Relaxed structures: I4/mmm In(110) on C2/m HgCdO2(100)

2 cells of In(110) on 1 of HgCdO2(100), with [1-11] along [010]; the film is strained by +4.3% and −2.7% in the plane and −1.1% along its normal. The learned potential PET-MAD placed the film on the substrate, for up to three pairs of terminations. DFT then relaxed up to 6 Å on each side of the interface, with the rest of the substrate held and the rest of the film rigid, and the same atoms of each slab alone.

The strained slab of I4/mmm In(110) alone (In10), relaxed in r2SCAN+rVV10:
10
Lattice="3.4633 0 0 0 6.4658 0 0 0 22.4" pbc="T T F"
In 2.567 2.046 6.496
In 2.557 5.281 6.499
In 0.833 0.465 8.853
In 0.825 3.696 8.85
In 2.559 2.208 11.207
In 2.559 5.441 11.207
In 0.829 0.587 13.517
In 0.829 3.82 13.517
In 2.561 2.207 15.828
In 2.561 5.44 15.828
